Relaxed structures: amorphous Y61Zr33Ta6 oxide

A learned potential made each cell by melting and quenching, and DFT then relaxed it at 0 K.

A cell of the glass, with its volume free (O62Ta2Y22Zr12), relaxed in r2SCAN+rVV10:
98
Lattice="11.1909 0 0 0 11.1909 0 0 0 11.1909" pbc="T T T"
Ta 4.08 6.134 0.104
Zr 8.984 6.024 0.276
O 1.446 0.809 0.536
O 10.608 10.362 0.483
O 4.347 10.487 0.647
O 9.475 3.917 0.743
O 7.459 7.267 0.7
Y 6.079 3.302 0.767
O 10.778 6.822 0.815
O 4.475 7.835 0.833
Y 8.729 0.453 0.932
Y 0.366 3.009 0.878
O 2.546 3.176 1.08
O 1.953 8.934 1.13
O 2.639 5.841 1.37
Y 3.434 1.159 1.487
O 5.19 5.24 1.547
Zr 0.839 10.453 2.045
Zr 3.902 9.118 2.335
O 9.853 1.844 2.353
Y 1.062 7.062 2.416
O 4.764 2.541 2.529
O 8.597 5.561 2.52
Y 6.617 6.686 2.604
O 7.387 3.057 2.652
Ta 9.163 3.708 2.747
Y 3.5 4.352 2.726
O 7.344 0.128 2.777
O 0.077 4.184 2.764
O 5.732 8.735 3.032
O 11.09 8.997 2.994
O 2.991 10.776 3.055
O 0.803 0.689 3.457
O 2.95 7.792 3.504
Y 6.037 1.698 4.094
Zr 7.121 9.822 4.052
O 0.269 6.596 4.417
O 5.462 5.776 4.46
O 7.728 7.658 4.455
Y 10.224 1.059 4.648
Y 9.911 8.071 4.607
O 9.496 3.314 4.672
O 2.756 4.811 4.772
O 8.998 10.15 4.84
Y 0.465 4.525 4.924
Y 2.218 0.441 5.194
O 3.941 1.804 5.169
O 6.002 10.918 5.196
Y 3.618 6.966 5.341
O 6.43 3.077 5.7
O 0.8 2.421 5.906
Zr 6.731 6.424 5.97
Y 4.172 3.702 6.134
O 5.428 8.009 6.111
O 0.196 10.796 6.081
O 8.711 1.154 6.335
O 8.474 5.278 6.255
O 2.988 9.98 6.46
Zr 8.23 3.186 6.552
O 10.015 8.401 6.746
Y 5.159 9.91 6.963
Zr 9.164 10.382 7.046
O 5.279 5.339 7.136
O 2.411 7.147 7.11
O 0.268 5.006 7.194
Y 1.065 9.142 7.358
Zr 0.589 3.025 7.829
O 2.755 3.91 7.835
O 7.429 9.834 7.787
Y 9.614 6.446 7.964
O 9.799 2.853 8.065
O 7.326 6.747 8.089
O 7.267 3.493 8.381
Zr 1.74 5.871 8.492
O 0.359 7.3 8.738
O 10.337 10.425 8.717
O 1.545 1.505 8.865
Zr 6.184 5.284 8.967
O 4.998 9.884 9.148
O 1.542 9.755 9.528
O 9.565 5.066 9.648
O 1.084 4.088 9.821
Y 2.971 2.986 9.932
Zr 8.787 3.233 9.896
O 5.377 6.932 9.907
O 9.159 7.615 9.932
Y 7.141 8.401 9.858
Zr 0.35 0.292 9.979
O 2.7 6.828 10.083
O 4.547 4.527 10.194
Y 5.885 0.203 10.414
Y 3.411 9.034 10.353
O 10.207 1.743 10.576
Y 11.05 8.399 10.564
O 7.277 4.693 10.709
O 4.618 1.884 10.91
O 7.456 1.857 10.943
O 7.505 10.214 11.025

A cell of the glass, with its volume free (O62Ta2Y22Zr12), relaxed in r2SCAN+rVV10:
98
Lattice="10.9877 0 0 0 10.9877 0 0 0 10.9877" pbc="T T T"
O 5.304 2.184 0.06
Zr 6.774 8.307 0.165
O 5.461 9.96 0.229
O 3.316 4.972 0.382
O 7.76 1.105 0.554
O 0.491 8.185 0.551
O 8.042 3.784 0.838
O 6.57 6.176 0.829
O 3.86 7.578 0.895
O 8.629 8.863 1.043
O 2.592 2.417 1.575
Y 1.3 0.433 1.656
O 10.456 1.945 1.736
Zr 6.622 2.465 1.703
O 0.458 5.882 1.704
Y 0.74 3.742 1.779
Y 8.941 0.041 2.074
Zr 4.83 6.084 2.054
Y 2.085 7.718 2.05
Y 10.11 7.643 2.174
O 5.957 8.182 2.163
Y 4.824 10.103 2.316
O 5.228 3.971 2.351
O 5.326 1.182 2.77
O 2.698 9.678 2.807
O 10.858 10.145 2.792
O 7.898 1.817 3.232
O 7.186 10.269 3.167
O 3.183 6.278 3.352
Y 3.83 2.558 3.483
O 0.801 7.827 3.929
O 8.917 8.171 3.867
O 1.999 0.945 3.965
O 0.369 3.715 3.98
O 5.708 6.552 4.003
Zr 6.891 8.429 3.963
O 7.943 4.747 4.194
Zr 1.153 9.845 4.381
Y 9.185 3.044 4.462
Y 6.729 0.644 4.862
O 5.307 9.489 4.872
Y 1.21 5.521 5.144
O 2.929 3.647 5.17
Y 3.95 7.523 5.174
O 10.482 1.292 5.338
O 4.718 1.509 5.442
Zr 1.205 2.274 5.371
Zr 6.823 5.579 5.545
O 7.453 7.503 5.739
O 2.62 9.266 5.763
Zr 9.425 8.26 5.852
O 10.89 9.623 5.975
O 7.983 2.078 6.072
O 8.004 10.08 6.157
O 10.659 6.688 6.352
O 2.547 6.512 6.465
O 0.509 3.76 6.601
O 5.564 4.313 6.597
Y 3.823 10.801 6.74
O 5.271 7.033 6.834
Zr 4.137 2.936 6.887
O 2.372 1.67 7.003
O 8.22 5.136 6.99
Y 9.482 0.49 7.139
Y 1.377 8.16 7.513
Y 6.715 8.578 7.696
Y 7.304 3.225 7.847
O 8.868 7.935 7.813
O 5.389 1.92 8.085
Zr 9.685 6.011 8.198
O 5.161 10.082 8.261
O 2.427 10.045 8.39
Zr 1.194 3.314 8.517
Y 4.427 5.974 8.484
O 10.848 10.114 8.477
O 3.254 3.949 8.608
O 0.481 5.173 8.649
O 10.958 1.675 8.653
O 8.214 1.436 8.831
O 2.77 7.269 9.149
O 0.03 7.443 9.075
O 8.888 4.187 9.34
O 6.165 4.654 9.425
Ta 1.198 0.17 9.459
O 5.669 7.591 9.544
O 7.602 9.532 9.633
Y 6.382 0.507 9.716
O 2.31 1.783 9.73
Y 3.81 9.031 9.947
Y 9.774 8.936 10
O 8.584 6.702 10.153
Y 1.249 6.184 10.433
Y 9.576 2.227 10.517
Ta 7.58 5.114 10.55
O 0.649 3.658 10.59
Zr 3.542 3.087 10.793
O 10.781 0.126 10.871
O 2.327 10.449 10.941

A cell of the glass, with its volume free (O62Ta2Y22Zr12), relaxed in r2SCAN+rVV10:
98
Lattice="10.958 0 0 0 10.958 0 0 0 10.958" pbc="T T T"
Y 8.912 4.992 0.015
Y 3.82 8.959 0.014
O 2.378 10.643 0.013
Zr 8.727 1.425 0.062
O 10.605 6.506 0.095
O 4.966 10.815 0.089
O 10.339 0.152 0.249
O 1.591 2.32 0.433
O 7.994 7.134 0.421
Y 9.316 8.87 0.546
O 3.758 3.77 0.787
Ta 1.22 7.242 0.784
O 7.864 3.149 1.103
O 5.993 5.351 1.293
O 5.537 8.364 1.442
O 0.439 8.802 1.395
Zr 5.723 3.19 1.606
Y 1.149 0.17 1.732
O 2.967 7.61 1.734
Zr 4.046 5.761 1.763
Y 6.359 10.492 1.766
O 1.517 5.528 1.894
Zr 1.986 3.437 2.067
O 8.3 0.966 2.216
O 5.03 1.464 2.337
O 8.93 5.206 2.369
O 10.783 3.105 2.637
Y 7.204 6.803 2.558
O 8.242 9.117 2.555
O 2.039 1.738 3.128
Zr 8.76 3.108 3.052
O 3.743 4.21 3.144
O 2.656 9.986 3.247
O 4.906 6.446 3.489
O 6.724 3.357 3.589
Y 10.82 5.456 3.64
O 10.941 10.676 3.601
Y 4.24 8.476 3.663
Zr 9.036 10.678 3.711
O 5.672 10.189 3.785
Y 3.788 0.747 4.008
O 10.797 7.706 3.987
O 1.466 4.244 4.552
O 9.212 1.531 4.702
O 7.88 6.598 4.714
Y 0.456 2.253 4.815
O 9.523 4.056 4.774
Y 3.264 5.42 5.025
Y 1.28 9.367 4.964
O 2.774 7.699 5.165
Zr 5.937 3.018 5.403
Zr 9.441 7.635 5.414
O 8.634 9.662 5.496
O 1.714 0.631 5.69
O 4.126 2.141 5.719
O 5.515 8.012 5.864
Y 6.318 10.053 5.851
O 6.735 1.268 5.983
O 5.095 4.754 5.979
O 4.118 10.275 5.99
O 10.586 6.05 6.16
Y 6.553 6.302 6.54
O 10.844 8.627 6.745
Zr 9.476 4.514 6.795
O 7.496 3.746 6.858
Y 8.66 1.397 7.041
O 10.511 2.827 7.073
Zr 3.141 0.738 7.156
Y 3.802 8.254 7.235
O 8.394 7.362 7.349
O 2.521 6.32 7.526
Zr 9.202 9.283 7.847
O 7.389 10.204 7.816
O 2.466 9.853 7.95
O 10.108 0.115 8.044
O 5.028 6.417 8.225
O 4.806 1.045 8.482
Y 0.398 6.779 8.467
O 1.96 1.478 8.718
O 10.097 5.014 8.683
O 4.03 3.718 8.808
Y 6.245 3.274 8.866
Ta 3.442 5.457 9.021
O 7.716 1.592 9.118
O 5.275 8.917 9.204
Y 0.597 3.181 9.251
Y 0.889 10.413 9.348
O 10.218 8.67 9.432
Zr 6.189 10.815 9.405
O 1.675 5.077 9.646
O 7.177 5.051 9.569
O 1.879 7.891 10.066
Y 6.207 6.897 10.195
O 9.854 2.942 10.441
Y 3.574 1.686 10.47
O 4.06 6.368 10.619
O 5.77 2.319 10.756
O 7.701 10.419 10.82

A cell of the glass, with its volume free (O62Ta2Y22Zr12), relaxed in r2SCAN+rVV10:
98
Lattice="11.0066 0 0 0 11.0066 0 0 0 11.0066" pbc="T T T"
O 4.859 3.507 0.273
O 7.683 4.725 0.288
O 10.538 10.575 0.274
O 2.482 6.37 0.372
Y 9.052 2.987 0.534
O 3.995 1.044 0.59
O 8.157 8.488 0.743
O 7.65 1.214 1.035
O 10.848 7.591 1.131
O 10.17 4.96 1.218
Ta 3.238 2.685 1.35
Zr 8.691 6.483 1.319
Zr 5.993 4.827 1.363
O 5.421 9.279 1.653
Y 3.291 10.291 1.865
Y 7.461 10.225 2.123
O 2.014 1.477 2.247
Ta 2.672 6.221 2.221
O 2.146 4.341 2.284
Y 10.942 0.555 2.353
O 6.901 6.515 2.429
O 9.939 2.633 2.451
O 3.342 8.043 2.467
O 4.481 5.759 2.786
O 4.3 2.96 2.899
O 6.93 3.791 2.869
O 1.324 9.791 2.912
O 9.537 9.819 2.95
O 9.444 6.858 3.219
Zr 10.91 8.3 3.171
Y 10.974 4.525 3.304
Zr 5.32 7.829 3.264
O 1.217 6.552 3.409
O 3.858 10.936 3.845
O 7.301 0.512 3.948
O 6.921 8.872 3.98
Y 8.266 2.5 4.061
O 10.17 1.017 4.372
Y 5.478 4.42 4.404
Y 2.992 1.956 4.506
O 9.128 4.707 4.746
O 1.039 3.308 4.909
Y 8.036 6.894 4.926
O 4.379 8.507 4.961
Y 2.257 9.457 5.136
O 10.999 8.683 5.196
Y 8.935 10.381 5.171
Y 5.571 10.621 5.239
O 5.924 6.424 5.258
O 1.679 0.528 5.486
O 3.727 3.89 5.55
O 6.495 3.09 5.876
Zr 0.129 1.653 6.013
O 9.142 2.541 6.167
O 8.355 8.643 6.33
O 4.259 1.184 6.444
O 7.295 0.272 6.6
Y 1.968 4.922 6.634
O 0.077 5.981 6.562
Zr 9.623 4.543 6.733
O 2.99 6.914 6.701
Zr 4.956 7.392 6.917
O 10.189 0.184 7.029
O 8.542 6.215 7.121
Zr 4.835 3.104 7.162
O 5.113 9.453 7.189
Y 10.175 7.909 7.263
O 2.186 9.408 7.38
O 0.335 3.332 7.471
Zr 7.74 2.042 7.602
O 5.403 5.012 7.981
O 3.12 3.444 8.196
Y 7.262 9.767 8.192
Y 3.61 10.819 8.349
O 8.451 3.858 8.368
O 5.899 2.201 8.615
O 6.532 7.724 8.597
Zr 2.284 7.882 8.67
O 1.638 0.958 8.824
O 1.746 5.547 8.89
O 4.109 7.131 8.927
O 9.331 9.376 8.903
Y 7.367 5.731 9.062
Y 10.376 0.411 9.209
O 8.21 0.97 9.216
Zr 1.382 2.852 9.182
O 0.382 7.866 9.379
Y 3.855 5.072 9.733
O 5.695 10.426 9.704
O 3.132 9.267 9.98
O 10.653 2.478 10.175
O 9.214 6.616 10.23
Y 5.19 8.358 10.433
Y 6.036 1.341 10.616
Y 0.383 5.914 10.606
Zr 9.893 8.738 10.716
O 2.29 3.532 10.864
O 5.525 6.185 10.913

A cell of the glass, with its volume free (O66Ta3Y23Zr12), relaxed in r2SCAN+rVV10:
104
Lattice="11.2707 0 0 0 11.2707 0 0 0 11.2707" pbc="T T T"
Y 3.454 0.536 0.03
O 2.107 7.447 0.027
O 11.061 8.912 0.072
Y 0.995 3.287 0.172
Y 6.603 2.235 0.294
O 4.709 6.359 0.405
Y 9.046 10.206 0.385
O 8.328 3.694 0.504
Y 5.762 8.469 0.499
O 1.88 10.306 0.534
Y 6.938 5.518 1.062
O 2.478 4.761 1.385
O 4.889 1.193 1.453
O 1.927 1.715 1.678
O 5.86 3.82 1.749
O 10.912 3.98 1.747
O 7.203 9.689 1.842
O 9.807 0.27 1.943
Y 1.022 8.566 1.932
Y 3.874 3.085 1.971
O 8.81 6.367 2.014
Y 9.405 2.355 2.075
O 0.476 6.455 2.33
O 7.391 1.66 2.417
O 6.247 7.173 2.473
O 10.139 9.059 2.614
Ta 10.197 5.427 2.916
O 3.355 6.85 2.918
Y 5.843 11.24 3.04
O 3.9 10.06 3.173
Y 8.15 8.149 3.338
Zr 2.033 5.438 3.428
Zr 1.419 1.601 3.631
O 9.044 3.94 3.631
O 2.541 3.433 3.698
O 1.089 10.738 3.699
Zr 10.324 10.742 3.702
Y 6.817 3.279 3.883
Zr 5.024 6.646 3.988
O 10.731 1.709 4.052
O 5.04 4.672 4.188
O 1.359 8.102 4.348
O 0.224 4.901 4.378
O 5.315 1.806 4.469
O 9.599 6.666 4.488
Zr 2.785 9.476 4.691
O 6.365 10.29 4.953
O 6.908 7.231 5.105
O 9.261 9.899 5.174
O 2.448 1.426 5.304
O 8.13 1.973 5.344
O 4.138 7.961 5.335
O 2.636 5.57 5.497
Y 3.821 3.242 5.626
Zr 9.61 3.25 5.751
O 7.725 4.586 5.791
Y 0.38 6.692 5.789
Y 6.557 0.765 6.229
Zr 8.515 6.493 6.303
Y 5.876 8.787 6.427
O 2.635 10.249 6.558
O 10.221 5.028 6.781
O 11.042 2.383 6.948
O 10.153 7.734 6.954
O 4.869 4.876 7.071
Y 1.516 0.901 7.192
O 5.491 2.437 7.207
Zr 9.493 9.675 7.244
Zr 3.451 6.246 7.39
O 7.747 8.307 7.436
Zr 6.754 4.055 7.557
O 2.504 2.988 7.673
O 5.4 10.585 7.721
O 10.905 11.041 7.687
O 1.395 6.33 7.789
O 8.522 3.012 7.893
O 8.03 11.165 7.861
O 4.404 7.867 7.989
Y 0.648 4.154 8.111
O 7.78 5.821 8.173
Y 3.445 9.706 8.56
Y 9.637 1.278 8.784
O 1.383 9.009 9.039
Y 4.264 3.174 9.084
O 3.587 5.391 9.317
O 9.674 9.069 9.267
O 2.142 0.259 9.382
Zr 8.223 7.617 9.359
Zr 6.448 10.979 9.441
O 6.462 3.83 9.628
O 10.734 3.103 9.736
Y 0.357 7.206 9.735
Y 8.855 4.346 9.783
O 5.244 1.28 9.962
O 9.69 6.317 9.951
O 1.199 5.115 10.255
O 7.296 9.362 10.331
Ta 0.747 10.299 10.311
O 10.662 0.313 10.542
O 7.958 0.754 10.518
O 4.693 9.996 10.478
O 7.061 6.941 10.801
O 3.227 2.895 10.974
Ta 3.011 5.852 11.122

A cell of the glass, with its volume free (O62Ta2Y22Zr12), relaxed in r2SCAN+rVV10:
98
Lattice="11.3083 0 0 0 11.3083 0 0 0 11.3083" pbc="T T T"
O 7.94 5.891 0.118
O 9.158 9.805 0.141
Y 3.871 10.547 0.085
O 0.686 8.889 0.166
Y 6.268 7.292 0.519
Y 3.924 4.787 0.552
Zr 9.42 0.525 0.738
Y 8.501 3.792 0.745
O 5.64 9.448 0.838
O 2.033 5.951 0.928
Y 9.737 7.435 1.082
Y 0.662 4.144 1.204
O 2.977 8.531 1.337
O 10.157 2.392 1.556
O 2.782 3.382 1.659
O 10.083 5.357 1.802
O 2.585 11.108 1.824
O 7.797 8.14 1.984
Zr 1.119 9.665 1.981
O 6.79 3.871 2.169
O 5.16 6.112 2.324
O 10.936 11.113 2.274
O 8.06 11.224 2.336
Zr 6.734 9.742 2.489
O 10.869 8.362 2.826
Y 3.656 7.681 3.201
O 0.549 3.84 3.428
Y 10.872 1.76 3.579
O 4.965 9.533 3.643
Ta 6.249 4.795 3.67
Y 9.511 10.008 3.702
Y 2.654 3.334 3.81
O 1.985 9.208 3.788
Y 9.97 4.953 3.978
Y 3.183 11.23 3.955
O 7.697 5.856 4.216
O 4.205 1.806 4.479
O 9.361 3.046 4.48
O 7.491 9.342 4.45
O 1.514 1.342 4.581
O 4.486 4.687 4.579
O 2.445 6.518 4.667
Y 0.559 7.813 4.871
O 9.756 0.399 4.982
O 6.577 3.37 4.976
O 10.345 6.384 5.532
O 10.043 9.057 5.589
Y 8.118 1.831 5.724
Y 8.357 7.527 5.736
Zr 5.716 9.733 5.713
O 3.711 10.285 5.807
O 2.728 3.539 6.023
O 6.53 0.202 6.094
Zr 4.831 2.898 6.057
O 6.263 7.873 6.307
Zr 3.085 5.626 6.412
Y 1.688 1.727 6.783
O 1.081 8.199 6.913
Y 10.167 10.751 7.032
O 9.406 1.518 7.422
O 4.708 4.555 7.383
O 1.379 5.4 7.429
O 3.62 7.285 7.412
O 6.451 2.431 7.534
Y 2.819 9.397 7.523
O 1.112 11.088 7.649
O 3.731 1.737 7.737
O 8.954 7.518 7.875
O 5.202 9.746 7.886
Zr 11.061 7.253 8.085
O 0.583 2.845 8.299
O 6.843 5.809 8.328
O 8.216 10.511 8.349
Y 6.293 0.258 8.361
O 10.304 5.294 8.446
Y 5.534 7.579 8.367
O 10.713 9.288 8.721
Zr 6.19 3.983 8.766
Ta 0.825 4.554 9.118
Y 9.769 2.385 9.313
Zr 8.565 5.977 9.413
O 8.095 3.93 9.619
O 1.08 6.582 9.621
Zr 8.826 9.109 9.622
Zr 3.554 2.086 9.715
O 2.824 9.304 9.811
O 7.144 7.979 9.914
Y 0.815 10.584 9.873
O 5.008 0.725 10.137
O 2.379 3.967 10.125
O 9.897 7.324 10.222
O 5.019 3.563 10.33
O 10.604 0.667 10.375
O 2.352 0.769 10.461
O 10.884 4.028 10.572
O 4.343 6.763 10.655
Zr 2.348 7.515 10.946
O 8.265 1.773 11.052
